Relaxed structures: C2/m NbTe2(20-1) on Pnma Ca2Ge(001)

4 cells of NbTe2(20-1) on 4 of Ca2Ge(001), with [010] along [100]; the film is strained by +3.5% and −0.9% in the plane and −1.2% along its normal. The learned potential PET-MAD placed the film on the substrate, for up to three pairs of terminations. DFT then relaxed up to 6 Å on each side of the interface, with the rest of the substrate held and the rest of the film rigid, and the same atoms of each slab alone.

The interface (80 Ca, 40 Ge, 24 Nb and 48 Te atoms), relaxed in r2SCAN+rVV10:
192
Lattice="0 7.6155 0 -19.2912 0 0 0 0 48" pbc="T T F"
Ca -15.674 3.532 7.219
Ca -10.851 3.532 7.219
Ca -6.029 3.532 7.219
Ca -1.206 3.532 7.219
Ge -18.088 1.95 7.878
Ge -13.266 1.95 7.878
Ge -8.443 1.95 7.878
Ge -3.62 1.95 7.878
Ca -18.094 6.615 7.877
Ca -13.272 6.615 7.877
Ca -8.449 6.615 7.877
Ca -3.626 6.615 7.877
Ca -15.676 1.082 9.38
Ca -10.854 1.082 9.38
Ca -6.031 1.082 9.38
Ca -1.208 1.082 9.38
Ge -15.682 5.694 9.502
Ge -10.86 5.694 9.502
Ge -6.037 5.694 9.502
Ge -1.214 5.694 9.502
Ca -18.087 3.701 10.269
Ca -13.264 3.701 10.269
Ca -8.441 3.701 10.269
Ca -3.619 3.701 10.269
Ca -18.083 7.516 11.548
Ca -13.26 7.516 11.548
Ca -8.437 7.516 11.548
Ca -3.615 7.516 11.548
Ge -15.674 1.931 12.227
Ge -10.851 1.931 12.227
Ge -6.029 1.931 12.227
Ge -1.206 1.931 12.227
Ca -15.674 4.983 12.468
Ca -10.851 4.983 12.468
Ca -6.029 4.983 12.468
Ca -1.206 4.983 12.468
Ca -18.085 2.633 13.841
Ca -13.263 2.633 13.841
Ca -8.44 2.633 13.841
Ca -3.617 2.633 13.841
Ge -18.085 5.685 14.082
Ge -13.263 5.685 14.082
Ge -8.44 5.685 14.082
Ge -3.617 5.685 14.082
Ca -15.674 0.141 14.759
Ca -10.851 0.141 14.759
Ca -6.029 0.141 14.759
Ca -1.206 0.141 14.759
Ca -15.674 3.948 16.049
Ca -10.851 3.948 16.049
Ca -6.029 3.948 16.049
Ca -1.206 3.948 16.049
Ge -18.085 1.877 16.727
Ge -13.263 1.877 16.727
Ge -8.44 1.877 16.727
Ge -3.617 1.877 16.727
Ca -18.085 6.441 16.968
Ca -13.263 6.441 16.968
Ca -8.44 6.441 16.968
Ca -3.617 6.441 16.968
Ca -15.674 1.175 18.341
Ca -10.851 1.175 18.341
Ca -6.029 1.175 18.341
Ca -1.206 1.175 18.341
Ge -15.674 5.738 18.582
Ge -10.851 5.738 18.582
Ge -6.029 5.738 18.582
Ge -1.206 5.738 18.582
Ca -18.085 3.667 19.259
Ca -13.263 3.667 19.259
Ca -8.44 3.667 19.259
Ca -3.617 3.667 19.259
Ca -18.085 7.475 20.549
Ca -13.263 7.475 20.549
Ca -8.44 7.475 20.549
Ca -3.617 7.475 20.549
Ge -15.674 1.931 21.226
Ge -10.851 1.931 21.226
Ge -6.029 1.931 21.226
Ge -1.206 1.931 21.226
Ca -15.674 4.983 21.467
Ca -10.851 4.983 21.467
Ca -6.029 4.983 21.467
Ca -1.206 4.983 21.467
Ca -18.085 2.633 22.84
Ca -13.263 2.633 22.84
Ca -8.44 2.633 22.84
Ca -3.617 2.633 22.84
Ge -18.085 5.685 23.081
Ge -13.263 5.685 23.081
Ge -8.44 5.685 23.081
Ge -3.617 5.685 23.081
Ca -6.035 0.131 23.714
Ca -15.678 0.145 23.768
Ca -10.872 0.122 23.784
Ca -1.178 0.152 23.789
Ca -10.865 3.772 25.011
Ca -6.028 3.761 25.002
Ca -15.67 3.843 25.098
Ca -1.197 3.809 25.068
Ge -13.279 1.837 25.723
Ge -8.431 1.842 25.728
Ge -3.627 1.843 25.741
Ge -18.093 1.88 25.73
Ca -8.475 6.472 25.911
Ca -3.579 6.508 25.893
Ca -18.108 6.527 26.02
Ca -13.263 6.511 25.959
Ge -10.9 5.529 27.284
Ge -6.008 5.561 27.301
Ge -1.199 5.58 27.414
Ca -6.096 1.016 27.453
Ge -15.677 5.619 27.512
Ca -15.691 0.981 27.557
Ca -10.682 0.961 27.63
Ca -1.297 1.02 27.713
Ca -13.195 3.754 28.048
Ca -3.606 3.86 28.012
Ca -8.46 4.025 28.134
Ca -18.067 3.743 28.178
Te -18.392 0.923 29.995
Te -15.421 2.861 30.016
Te -5.774 4.936 29.98
Te -8.852 6.758 30.015
Te -2.43 6.635 30.118
Te -12.231 0.934 30.328
Te -15.324 6.535 30.363
Te -5.591 1.073 30.464
Te -2.324 2.793 30.501
Te -12.031 4.889 30.57
Te -8.943 2.815 30.806
Te -18.575 4.801 30.886
Nb -0.981 0.734 31.995
Nb -4.699 3.34 32.013
Nb -7.598 5.165 32.038
Nb -4.713 6.446 32.046
Nb -14.519 1.2 32.067
Nb -17.244 2.494 32.105
Nb -14.428 4.345 32.074
Nb -10.632 6.84 32.07
Nb -7.729 0.571 32.181
Nb -11.487 2.77 32.187
Nb -1.824 4.979 32.162
Nb -17.404 7.072 32.159
Te -3.505 1.071 33.458
Te -13.203 6.605 33.454
Te -0.353 2.873 33.642
Te -6.792 2.922 33.737
Te -9.943 4.766 33.699
Te -16.464 4.726 33.825
Te -9.959 1.041 33.906
Te -0.317 6.624 33.927
Te -13.347 2.78 34.126
Te -3.676 4.844 34.112
Te -6.609 6.708 34.142
Te -16.316 0.905 34.189
Te -18.797 0.958 36.837
Te -9.152 2.862 36.837
Te -18.797 4.766 36.837
Te -9.152 6.67 36.837
Te -12.168 0.965 36.913
Te -2.523 2.869 36.913
Te -12.168 4.773 36.913
Te -2.523 6.677 36.913
Te -5.88 0.969 37.4
Te -15.525 2.873 37.4
Te -5.88 4.777 37.4
Te -15.525 6.681 37.4
Nb -8.492 0.957 38.706
Nb -18.137 2.861 38.706
Nb -8.492 4.765 38.706
Nb -18.137 6.669 38.706
Nb -1.595 0.967 38.805
Nb -11.24 2.871 38.805
Nb -1.595 4.774 38.805
Nb -11.24 6.678 38.805
Nb -13.984 0.965 38.859
Nb -4.338 2.869 38.859
Nb -13.984 4.773 38.859
Nb -4.338 6.677 38.859
Te -16.606 0.961 40.201
Te -6.96 2.865 40.201
Te -16.606 4.769 40.201
Te -6.96 6.673 40.201
Te -10.264 0.967 40.703
Te -3.703 0.969 40.746
Te -13.349 2.873 40.746
Te -0.618 2.87 40.703
Te -10.264 4.774 40.703
Te -3.703 4.777 40.746
Te -13.349 6.681 40.746
Te -0.618 6.678 40.703

The strained slab of C2/m NbTe2(20-1) alone (24 Nb and 48 Te atoms), relaxed in r2SCAN+rVV10:
72
Lattice="0 7.6155 0 -19.2912 0 0 0 0 24" pbc="T T F"
Te -11.903 0.983 6.722
Te -2.257 2.882 6.723
Te -11.904 4.789 6.723
Te -2.257 6.689 6.723
Te -5.316 0.98 6.817
Te -14.96 2.881 6.818
Te -5.314 4.787 6.817
Te -14.962 6.689 6.818
Te -18.262 0.977 7.341
Te -8.618 2.886 7.346
Te -18.263 4.784 7.345
Te -8.617 6.695 7.341
Nb -1.602 0.979 8.603
Nb -11.25 2.886 8.605
Nb -1.603 4.786 8.604
Nb -11.249 6.694 8.602
Nb -14.004 0.978 8.722
Nb -4.362 2.882 8.721
Nb -14.007 4.788 8.722
Nb -4.359 6.692 8.72
Nb -7.096 0.983 8.832
Nb -16.741 2.875 8.831
Nb -7.095 4.792 8.83
Nb -16.739 6.684 8.833
Te -9.719 0.981 10.09
Te -0.072 2.881 10.09
Te -9.718 4.79 10.089
Te -0.072 6.69 10.088
Te -3.389 0.98 10.586
Te -13.035 2.884 10.589
Te -3.389 4.788 10.587
Te -13.034 6.691 10.587
Te -16.086 0.976 10.707
Te -6.441 2.887 10.706
Te -16.086 4.783 10.708
Te -6.441 6.694 10.706
Te -18.667 0.973 13.363
Te -12.039 0.98 13.438
Te -9.022 2.877 13.363
Te -2.393 2.884 13.438
Te -18.667 4.781 13.363
Te -12.039 4.788 13.438
Te -9.022 6.684 13.363
Te -2.393 6.692 13.438
Te -5.75 0.984 13.926
Te -15.396 2.888 13.926
Te -5.75 4.792 13.926
Te -15.396 6.696 13.926
Nb -8.362 0.972 15.232
Nb -18.007 2.876 15.232
Nb -8.362 4.78 15.232
Nb -18.007 6.684 15.232
Nb -1.465 0.982 15.331
Nb -11.11 2.886 15.331
Nb -1.465 4.79 15.331
Nb -11.11 6.693 15.331
Nb -13.854 0.98 15.385
Nb -4.208 2.884 15.385
Nb -13.854 4.788 15.385
Nb -4.208 6.692 15.385
Te -16.476 0.976 16.727
Te -6.83 2.88 16.727
Te -16.476 4.784 16.727
Te -6.83 6.688 16.727
Te -10.134 0.982 17.228
Te -0.489 2.885 17.228
Te -10.134 4.789 17.228
Te -0.489 6.693 17.228
Te -3.574 0.984 17.272
Te -13.219 2.888 17.272
Te -3.574 4.792 17.272
Te -13.219 6.696 17.272
